Relaxed structures: Pnma ZrPtGe(100) on Pbam Y4C5(100)

3 cells of ZrPtGe(100) on 2 of Y4C5(100), with [001] along [001]; the film is strained by +0.1% and −4.7% in the plane and +2.6% along its normal. The learned potential PET-MAD placed the film on the substrate, for up to three pairs of terminations. DFT then relaxed up to 6 Å on each side of the interface, with the rest of the substrate held and the rest of the film rigid, and the same atoms of each slab alone.

The interface (40 C, 24 Ge, 24 Pt, 32 Y and 24 Zr atoms), relaxed in r2SCAN+rVV10:
144
Lattice="7.3226 0 0 0 11.9391 0 0 0 40.32" pbc="T T F"
Y 1.835 5.549 6.761
Y 5.496 5.549 6.761
C 1.835 3.21 7.347
C 5.496 3.21 7.347
Y 0.009 8.398 7.729
Y 3.67 8.398 7.729
C 1.832 2.118 7.997
C 5.494 2.118 7.997
C 0.003 6.013 8.261
C 3.665 6.013 8.261
Y 0.002 3.612 9.027
Y 3.663 3.612 9.027
C 1.828 10.061 9.166
C 5.489 10.061 9.166
C 1.84 8.735 9.255
C 5.501 8.735 9.255
Y 1.828 0.486 9.94
Y 5.49 0.486 9.94
Y 1.836 6.481 9.979
Y 5.497 6.481 9.979
C 1.833 2.826 10.703
C 5.494 2.826 10.703
C 1.828 4.129 10.934
C 5.489 4.129 10.934
Y 0.002 9.605 10.919
Y 3.663 9.605 10.919
C 3.66 0.016 11.601
C 7.321 0.016 11.601
Y 0 2.34 12.315
Y 3.661 2.34 12.315
C 1.831 7.83 12.253
C 5.492 7.83 12.253
C 1.831 9.13 12.522
C 5.492 9.13 12.522
Y 1.831 11.431 13.216
Y 5.492 11.431 13.216
Y 1.831 5.461 13.286
Y 5.492 5.461 13.286
C 1.831 3.161 13.98
C 5.492 3.161 13.98
C 5.474 1.852 14.22
Y 3.635 8.306 14.179
Y 7.312 8.318 14.159
C 1.83 1.891 14.352
C 3.664 5.988 14.891
C 7.316 5.984 14.872
C 1.779 10.079 15.41
Y 0.009 3.67 15.594
Y 3.69 3.666 15.599
C 5.479 10.181 15.56
C 5.475 8.861 15.749
C 1.765 8.816 15.817
Y 5.494 6.533 16.425
Y 5.468 0.717 16.597
Y 1.759 6.486 16.576
Y 1.761 0.546 16.666
C 1.929 4.148 17.277
C 2.01 2.844 17.369
C 5.539 3.076 17.408
Y 3.617 9.451 17.379
Y 7.236 9.642 17.403
C 5.809 4.339 17.879
C 3.571 11.789 17.925
C 0.082 0.17 18.492
C 5.597 7.705 18.707
Y 0.176 2.867 18.899
C 0.865 7.42 18.862
C 1.504 8.591 18.907
C 5.368 8.982 19.048
Y 3.812 2.668 19.166
Y 5.217 11.27 19.399
Zr 6.662 5.83 19.455
Y 2.121 10.855 19.806
Zr 7.108 8.616 20.566
Zr 7.166 0.673 20.743
Ge 1.719 4.825 21.14
Pt 4.367 8.956 21.241
Pt 4.187 4.804 21.356
Ge 5.846 2.978 21.485
Pt 4.476 0.878 21.671
Ge 5.577 6.788 21.871
Ge 2.119 0.927 21.98
Ge 2.09 8.728 21.994
Ge 5.763 10.725 22.142
Pt 0.759 2.903 22.642
Pt 0.702 6.702 22.6
Pt 0.8 10.762 22.738
Zr 3.46 3.012 23.333
Zr 3.375 6.731 23.445
Zr 3.463 10.755 23.552
Zr 6.211 4.792 23.732
Zr 6.229 0.916 23.898
Zr 6.157 8.693 23.859
Pt 1.606 4.803 24.572
Pt 1.593 8.771 24.65
Pt 1.631 0.841 24.689
Ge 0.314 2.851 25.341
Ge 0.305 6.77 25.319
Ge 0.291 10.778 25.334
Ge 3.959 0.862 25.364
Ge 3.96 4.819 25.385
Ge 3.933 8.768 25.395
Pt 5.282 2.821 26.078
Pt 5.282 6.801 26.078
Pt 5.282 10.781 26.078
Zr 2.518 2.82 26.914
Zr 2.518 6.8 26.914
Zr 2.518 10.78 26.914
Zr 7.16 0.834 27.211
Zr 7.16 4.814 27.211
Zr 7.16 8.793 27.211
Pt 4.396 0.838 28.046
Pt 4.396 4.817 28.046
Pt 4.396 8.797 28.046
Ge 5.7 2.826 28.724
Ge 5.7 6.805 28.724
Ge 5.7 10.785 28.724
Ge 2.057 0.831 28.787
Ge 2.057 4.81 28.787
Ge 2.057 8.79 28.787
Pt 0.731 2.822 29.464
Pt 0.731 6.802 29.464
Pt 0.731 10.782 29.464
Zr 3.469 2.825 30.374
Zr 3.469 6.805 30.374
Zr 3.469 10.784 30.374
Zr 6.196 0.833 30.659
Zr 6.196 4.813 30.659
Zr 6.196 8.792 30.659
Pt 1.616 0.836 31.355
Pt 1.616 4.815 31.355
Pt 1.616 8.795 31.355
Ge 0.297 2.824 32.262
Ge 0.297 6.803 32.262
Ge 0.297 10.783 32.262
Pt 5.26 2.823 32.472
Pt 5.26 6.802 32.472
Pt 5.26 10.782 32.472
Ge 3.89 0.833 32.613
Ge 3.89 4.812 32.613
Ge 3.89 8.792 32.613
Zr 2.497 2.823 33.566
Zr 2.497 6.803 33.566
Zr 2.497 10.783 33.566

The strained slab of Pnma ZrPtGe(100) alone (24 Ge, 24 Pt and 24 Zr atoms), relaxed in r2SCAN+rVV10:
72
Lattice="7.3226 0 0 0 11.9391 0 0 0 26.88" pbc="T T F"
Zr 7.158 0.94 6.964
Zr 7.155 4.92 6.965
Zr 7.156 8.895 6.965
Ge 5.741 2.928 7.836
Ge 5.739 6.908 7.842
Ge 5.742 10.888 7.831
Pt 4.423 0.937 8.116
Pt 4.421 4.917 8.115
Pt 4.422 8.9 8.115
Ge 2.044 4.918 8.25
Ge 2.046 0.938 8.252
Ge 2.045 8.899 8.251
Pt 0.701 2.928 9.11
Pt 0.702 6.908 9.11
Pt 0.699 10.888 9.11
Zr 3.447 2.929 9.847
Zr 3.447 6.908 9.848
Zr 3.447 10.888 9.847
Zr 6.222 0.939 10.167
Zr 6.222 4.919 10.167
Zr 6.222 8.897 10.167
Pt 1.609 0.939 11.034
Pt 1.609 4.919 11.033
Pt 1.609 8.899 11.033
Ge 0.289 2.929 11.724
Ge 0.289 6.909 11.724
Ge 0.288 10.889 11.724
Ge 3.964 0.938 11.779
Ge 3.964 4.918 11.779
Ge 3.964 8.897 11.779
Pt 5.276 2.928 12.459
Pt 5.276 6.908 12.459
Pt 5.276 10.887 12.459
Zr 2.512 2.927 13.294
Zr 2.512 6.907 13.294
Zr 2.512 10.886 13.294
Zr 7.154 0.94 13.592
Zr 7.154 4.92 13.592
Zr 7.154 8.9 13.592
Pt 4.39 0.944 14.426
Pt 4.39 4.924 14.426
Pt 4.39 8.903 14.426
Ge 5.694 2.932 15.104
Ge 5.694 6.912 15.104
Ge 5.694 10.891 15.104
Ge 2.051 0.937 15.167
Ge 2.051 4.917 15.167
Ge 2.051 8.896 15.167
Pt 0.725 2.929 15.844
Pt 0.725 6.908 15.844
Pt 0.725 10.888 15.844
Zr 3.463 2.931 16.754
Zr 3.463 6.911 16.754
Zr 3.463 10.891 16.754
Zr 6.19 0.939 17.039
Zr 6.19 4.919 17.039
Zr 6.19 8.899 17.039
Pt 1.61 0.942 17.735
Pt 1.61 4.922 17.735
Pt 1.61 8.901 17.735
Ge 0.291 2.93 18.642
Ge 0.291 6.91 18.642
Ge 0.291 10.889 18.642
Pt 5.254 2.929 18.852
Pt 5.254 6.909 18.852
Pt 5.254 10.888 18.852
Ge 3.884 0.939 18.993
Ge 3.884 4.919 18.993
Ge 3.884 8.898 18.993
Zr 2.491 2.93 19.947
Zr 2.491 6.909 19.947
Zr 2.491 10.889 19.947

The interface (40 C, 24 Ge, 24 Pt, 32 Y and 24 Zr atoms), relaxed in r2SCAN+rVV10:
144
Lattice="7.3226 0 0 0 11.9391 0 0 0 40.32" pbc="T T F"
Y 1.835 5.549 6.595
Y 5.496 5.549 6.595
C 1.835 3.21 7.181
C 5.496 3.21 7.181
Y 0.009 8.398 7.563
Y 3.67 8.398 7.563
C 1.832 2.118 7.831
C 5.494 2.118 7.831
C 0.003 6.013 8.095
C 3.665 6.013 8.095
Y 0.002 3.612 8.861
Y 3.663 3.612 8.861
C 1.828 10.061 9
C 5.489 10.061 9
C 1.84 8.735 9.089
C 5.501 8.735 9.089
Y 1.828 0.486 9.774
Y 5.49 0.486 9.774
Y 1.836 6.481 9.813
Y 5.497 6.481 9.813
C 1.833 2.826 10.537
C 5.494 2.826 10.537
C 1.828 4.129 10.768
C 5.489 4.129 10.768
Y 0.002 9.605 10.753
Y 3.663 9.605 10.753
C 3.66 0.016 11.435
C 7.321 0.016 11.435
Y 0 2.34 12.148
Y 3.661 2.34 12.148
C 1.831 7.83 12.087
C 5.492 7.83 12.087
C 1.831 9.13 12.355
C 5.492 9.13 12.355
Y 1.831 11.431 13.05
Y 5.492 11.431 13.05
Y 1.831 5.461 13.12
Y 5.492 5.461 13.12
C 1.831 3.161 13.814
C 5.492 3.161 13.814
C 5.487 1.884 14.149
Y 3.663 8.318 14.086
Y 7.321 8.317 14.085
C 1.831 1.883 14.153
C 3.669 6 14.752
C 7.317 6.004 14.769
C 1.848 10.024 15.305
C 5.479 10.035 15.309
Y 0 3.645 15.401
Y 3.658 3.64 15.396
C 1.852 8.795 15.777
C 5.476 8.803 15.78
Y 1.841 0.435 16.341
Y 5.485 0.455 16.327
Y 5.483 6.414 16.4
Y 1.849 6.434 16.506
C 1.818 2.736 17.027
C 5.473 2.745 17.045
C 1.831 4.047 17.116
C 5.49 4.059 17.124
Y 0.006 9.477 17.49
Y 3.664 9.475 17.609
C 0.04 11.931 17.915
C 3.656 11.929 17.931
Y 7.32 2.427 18.599
Y 3.619 2.47 18.598
C 1.807 7.865 18.86
C 5.619 8.919 19.083
C 1.713 9.135 19.286
Y 5.499 11.534 19.419
Y 1.83 11.54 19.604
C 4.785 9.259 20.142
Zr 3.399 7.463 20.513
Zr 7.164 8.645 20.843
Pt 1.729 2.469 20.948
Zr 7.131 4.286 21.512
Zr 7.062 0.772 21.773
Zr 4.312 2.454 21.816
Zr 3.988 10.399 21.837
Pt 1.13 6.483 22.386
Ge 5.875 6.565 22.478
Pt 1.28 10.531 22.616
Ge 2.493 4.405 22.781
Ge 2.538 8.418 22.933
Ge 2.475 0.723 22.959
Ge 6.242 10.421 23.197
Ge 6.425 2.6 23.492
Pt 4.881 4.594 23.766
Pt 4.917 8.399 23.887
Pt 4.853 0.491 23.957
Zr 0.294 8.366 24.619
Zr 0.301 4.672 24.678
Zr 0.318 0.487 24.796
Zr 3 2.584 24.935
Zr 3.023 6.411 24.86
Zr 3.021 10.445 24.993
Pt 5.76 6.482 25.794
Pt 5.761 2.498 25.941
Pt 5.774 10.454 25.874
Ge 4.422 0.514 26.511
Ge 4.446 4.511 26.48
Ge 4.436 8.456 26.497
Ge 0.804 2.534 26.571
Ge 0.798 6.502 26.61
Ge 0.792 10.43 26.59
Pt 2.108 0.516 27.268
Pt 2.108 4.496 27.268
Pt 2.108 8.476 27.268
Zr 6.667 0.515 28.103
Zr 6.667 4.495 28.103
Zr 6.667 8.475 28.103
Zr 3.986 2.509 28.401
Zr 3.986 6.488 28.401
Zr 3.986 10.468 28.401
Pt 1.223 2.507 29.222
Pt 1.223 6.487 29.222
Pt 1.223 10.467 29.222
Ge 2.509 0.518 29.929
Ge 2.509 4.497 29.929
Ge 2.509 8.477 29.929
Ge 6.213 2.503 29.963
Ge 6.213 6.483 29.963
Ge 6.213 10.462 29.963
Pt 4.858 0.515 30.652
Pt 4.858 4.495 30.652
Pt 4.858 8.475 30.652
Zr 0.286 0.515 31.614
Zr 0.286 4.495 31.614
Zr 0.286 8.474 31.614
Zr 3.044 2.508 31.881
Zr 3.044 6.487 31.881
Zr 3.044 10.467 31.881
Pt 5.788 2.504 32.458
Pt 5.788 6.484 32.458
Pt 5.788 10.463 32.458
Ge 4.603 0.514 33.434
Ge 4.603 4.494 33.434
Ge 4.603 8.473 33.434
Pt 2.104 0.518 33.67
Pt 2.104 4.498 33.67
Pt 2.104 8.478 33.67
Ge 0.618 2.509 33.756
Ge 0.618 6.489 33.756
Ge 0.618 10.469 33.756

The strained slab of Pnma ZrPtGe(100) alone (24 Ge, 24 Pt and 24 Zr atoms), relaxed in r2SCAN+rVV10:
72
Lattice="7.3226 0 0 0 11.9391 0 0 0 25.6" pbc="T T F"
Zr 6.954 0.389 6.633
Zr 6.954 4.369 6.633
Zr 6.954 8.349 6.633
Zr 3.967 2.379 6.829
Zr 3.967 6.358 6.829
Zr 3.967 10.338 6.829
Pt 1.239 2.379 7.512
Pt 1.239 6.358 7.512
Pt 1.238 10.338 7.512
Ge 2.578 0.389 8.153
Ge 2.578 4.369 8.153
Ge 2.578 8.348 8.152
Ge 6.205 2.379 8.358
Ge 6.205 6.359 8.358
Ge 6.205 10.338 8.358
Pt 4.91 0.389 9.066
Pt 4.91 4.369 9.066
Pt 4.91 8.348 9.066
Zr 0.363 0.389 9.879
Zr 0.363 4.369 9.879
Zr 0.363 8.348 9.879
Zr 3.03 2.379 10.137
Zr 3.03 6.359 10.136
Zr 3.03 10.338 10.137
Pt 5.8 2.379 10.986
Pt 5.8 6.359 10.986
Pt 5.8 10.338 10.986
Ge 4.479 0.39 11.68
Ge 4.479 4.369 11.68
Ge 4.479 8.349 11.68
Ge 0.818 2.378 11.766
Ge 0.818 6.358 11.766
Ge 0.818 10.338 11.766
Pt 2.149 0.389 12.437
Pt 2.149 4.368 12.437
Pt 2.149 8.348 12.437
Zr 6.708 0.387 13.272
Zr 6.708 4.367 13.272
Zr 6.708 8.347 13.272
Zr 4.027 2.381 13.57
Zr 4.027 6.36 13.57
Zr 4.027 10.34 13.57
Pt 1.264 2.38 14.391
Pt 1.264 6.359 14.391
Pt 1.264 10.339 14.391
Ge 2.55 0.39 15.098
Ge 6.254 2.375 15.132
Ge 2.55 4.369 15.098
Ge 6.254 6.355 15.132
Ge 2.55 8.349 15.098
Ge 6.254 10.334 15.132
Pt 4.899 0.387 15.821
Pt 4.899 4.367 15.821
Pt 4.899 8.347 15.821
Zr 0.327 0.387 16.783
Zr 0.327 4.367 16.783
Zr 0.327 8.347 16.783
Zr 3.085 2.38 17.05
Zr 3.085 6.359 17.05
Zr 3.085 10.339 17.05
Pt 5.829 2.376 17.627
Pt 5.829 6.356 17.627
Pt 5.829 10.335 17.627
Ge 4.644 0.386 18.603
Ge 4.644 4.366 18.603
Ge 4.644 8.345 18.603
Pt 2.145 0.39 18.839
Pt 2.145 4.37 18.839
Pt 2.145 8.35 18.839
Ge 0.659 2.381 18.925
Ge 0.659 6.361 18.925
Ge 0.659 10.341 18.925

The interface (40 C, 24 Ge, 24 Pt, 32 Y and 24 Zr atoms), relaxed in r2SCAN+rVV10:
144
Lattice="7.3226 0 0 0 11.9391 0 0 0 40.32" pbc="T T F"
Y 1.835 5.549 6.688
Y 5.496 5.549 6.688
C 1.835 3.21 7.274
C 5.496 3.21 7.274
Y 0.009 8.398 7.656
Y 3.67 8.398 7.656
C 1.832 2.118 7.924
C 5.494 2.118 7.924
C 0.003 6.013 8.188
C 3.665 6.013 8.188
Y 0.002 3.612 8.954
Y 3.663 3.612 8.954
C 1.828 10.061 9.093
C 5.489 10.061 9.093
C 1.84 8.735 9.182
C 5.501 8.735 9.182
Y 1.828 0.486 9.867
Y 5.49 0.486 9.867
Y 1.836 6.481 9.906
Y 5.497 6.481 9.906
C 1.833 2.826 10.63
C 5.494 2.826 10.63
Y 0.002 9.605 10.846
Y 3.663 9.605 10.846
C 1.828 4.129 10.861
C 5.489 4.129 10.861
C 3.66 0.016 11.528
C 7.321 0.016 11.528
Y 0 2.34 12.242
Y 3.661 2.34 12.242
C 1.831 7.83 12.18
C 5.492 7.83 12.18
C 1.831 9.13 12.449
C 5.492 9.13 12.449
Y 1.831 11.431 13.143
Y 5.492 11.431 13.143
Y 1.831 5.461 13.213
Y 5.492 5.461 13.213
C 1.831 3.161 13.907
C 5.492 3.161 13.907
Y 0.004 8.287 14.13
Y 3.668 8.294 14.13
C 1.83 1.883 14.248
C 5.488 1.88 14.236
C 0.008 5.985 14.813
C 3.656 5.994 14.811
Y 3.65 3.655 15.526
Y 7.318 3.668 15.514
C 1.845 10.137 15.484
C 5.508 10.13 15.478
C 1.838 8.84 15.704
C 5.51 8.832 15.71
Y 1.839 0.539 16.535
Y 5.455 0.53 16.531
Y 1.836 6.488 16.492
Y 5.491 6.474 16.468
C 1.878 2.834 17.271
C 5.36 2.821 17.25
C 1.828 4.136 17.261
C 5.468 4.125 17.268
Y 0.028 9.624 17.445
Y 3.705 9.602 17.423
C 7.312 0.046 18.054
C 3.666 11.924 18.124
C 5.535 7.962 18.397
C 1.894 8.065 18.432
Y 7.232 2.518 18.735
Y 3.623 2.59 19.088
C 1.908 9.164 19.061
C 5.627 8.972 19.172
Y 5.448 11.407 19.743
Y 1.875 11.529 19.719
Ge 1.126 3.035 21.137
Pt 6.316 8.968 21.248
Pt 6.509 4.604 21.363
Pt 6.493 1.481 21.451
Ge 0.399 6.88 21.539
Ge 4.001 5.026 21.585
Ge 3.926 1.098 21.699
Ge 3.883 8.973 21.827
Ge 0.238 11.043 21.907
Pt 2.741 6.943 22.594
Pt 2.707 10.997 22.597
Pt 2.872 3.088 22.756
Zr 5.506 6.983 23.279
Zr 5.51 3.091 23.371
Zr 5.397 11.024 23.428
Zr 0.913 5.022 23.579
Zr 0.843 8.898 23.557
Zr 0.93 1.103 23.65
Pt 3.669 5.053 24.536
Pt 3.623 8.987 24.492
Pt 3.633 1.043 24.582
Ge 2.316 3.066 25.235
Ge 2.312 7.017 25.197
Ge 5.975 8.99 25.225
Ge 2.294 10.968 25.182
Ge 6.003 1.049 25.265
Ge 6.011 5.061 25.262
Pt 7.301 3.047 25.921
Pt 7.308 7.037 25.948
Pt 7.298 10.98 25.952
Zr 4.544 3.039 26.785
Zr 4.544 7.018 26.785
Zr 4.544 10.998 26.785
Zr 1.863 1.052 27.083
Zr 1.863 5.032 27.083
Zr 1.863 9.012 27.083
Pt 6.422 1.056 27.917
Pt 6.422 5.036 27.917
Pt 6.422 9.015 27.917
Ge 0.415 3.047 28.618
Ge 0.415 7.027 28.618
Ge 0.415 11.006 28.618
Ge 4.078 1.054 28.673
Ge 4.078 5.034 28.673
Ge 4.078 9.013 28.673
Pt 2.754 3.046 29.309
Pt 2.754 7.025 29.309
Pt 2.754 11.005 29.309
Zr 5.544 3.048 30.26
Zr 5.544 7.027 30.26
Zr 5.544 11.007 30.26
Zr 0.867 1.055 30.502
Zr 0.867 5.035 30.502
Zr 0.867 9.015 30.502
Pt 3.709 1.058 31.289
Pt 3.709 5.037 31.289
Pt 3.709 9.017 31.289
Ge 2.391 3.047 31.898
Ge 2.391 7.027 31.898
Ge 2.391 11.007 31.898
Ge 6.008 1.056 32.328
Ge 6.008 5.036 32.328
Ge 6.008 9.016 32.328
Pt 0.075 3.047 32.77
Pt 0.075 7.027 32.77
Pt 0.075 11.007 32.77
Zr 4.537 3.045 33.516
Zr 4.537 7.025 33.516
Zr 4.537 11.004 33.516
Zr 1.741 1.059 33.689
Zr 1.741 5.039 33.689
Zr 1.741 9.019 33.689

The strained slab of Pnma ZrPtGe(100) alone (24 Ge, 24 Pt and 24 Zr atoms), relaxed in r2SCAN+rVV10:
72
Lattice="7.3226 0 0 0 11.9391 0 0 0 25.6" pbc="T T F"
Pt 6.34 1.063 6.677
Ge 0.503 3.053 6.714
Pt 6.34 5.043 6.677
Ge 0.503 7.033 6.714
Pt 6.34 9.022 6.677
Ge 0.503 11.012 6.714
Ge 3.895 1.063 7.107
Ge 3.895 5.043 7.107
Ge 3.895 9.022 7.107
Pt 2.687 3.053 7.904
Pt 2.687 7.033 7.904
Pt 2.687 11.012 7.904
Zr 5.505 3.053 8.552
Zr 5.505 7.032 8.552
Zr 5.505 11.012 8.552
Zr 0.842 1.063 8.821
Zr 0.842 5.043 8.821
Zr 0.842 9.022 8.821
Pt 3.624 1.063 9.751
Pt 3.624 5.043 9.751
Pt 3.624 9.022 9.751
Ge 5.963 1.063 10.49
Ge 2.29 3.053 10.456
Ge 5.963 5.042 10.49
Ge 2.29 7.033 10.456
Ge 5.963 9.022 10.49
Ge 2.29 11.013 10.456
Pt 7.283 3.053 11.179
Pt 7.283 7.032 11.179
Pt 7.283 11.012 11.179
Zr 4.519 3.05 12.024
Zr 4.519 7.03 12.024
Zr 4.519 11.01 12.024
Zr 1.838 1.064 12.322
Zr 1.838 5.043 12.322
Zr 1.838 9.023 12.322
Pt 6.396 1.067 13.157
Pt 6.396 5.047 13.157
Pt 6.396 9.027 13.157
Ge 4.052 1.065 13.913
Ge 0.39 3.058 13.858
Ge 4.052 5.045 13.913
Ge 0.39 7.038 13.858
Ge 4.052 9.025 13.913
Ge 0.39 11.018 13.858
Pt 2.729 3.057 14.548
Pt 2.729 7.037 14.548
Pt 2.729 11.016 14.548
Zr 5.518 3.059 15.499
Zr 5.518 7.039 15.499
Zr 5.518 11.019 15.499
Zr 0.841 1.067 15.741
Zr 0.841 5.047 15.741
Zr 0.841 9.026 15.741
Pt 3.684 1.069 16.528
Pt 3.684 5.049 16.528
Pt 3.684 9.028 16.528
Ge 2.365 3.059 17.137
Ge 2.365 7.038 17.137
Ge 2.365 11.018 17.137
Ge 5.983 1.068 17.567
Ge 5.983 5.048 17.567
Ge 5.983 9.027 17.567
Pt 0.05 3.059 18.009
Pt 0.05 7.038 18.009
Pt 0.05 11.018 18.009
Zr 4.511 3.057 18.755
Zr 4.511 7.036 18.755
Zr 4.511 11.016 18.755
Zr 1.716 1.071 18.928
Zr 1.716 5.051 18.928
Zr 1.716 9.03 18.928
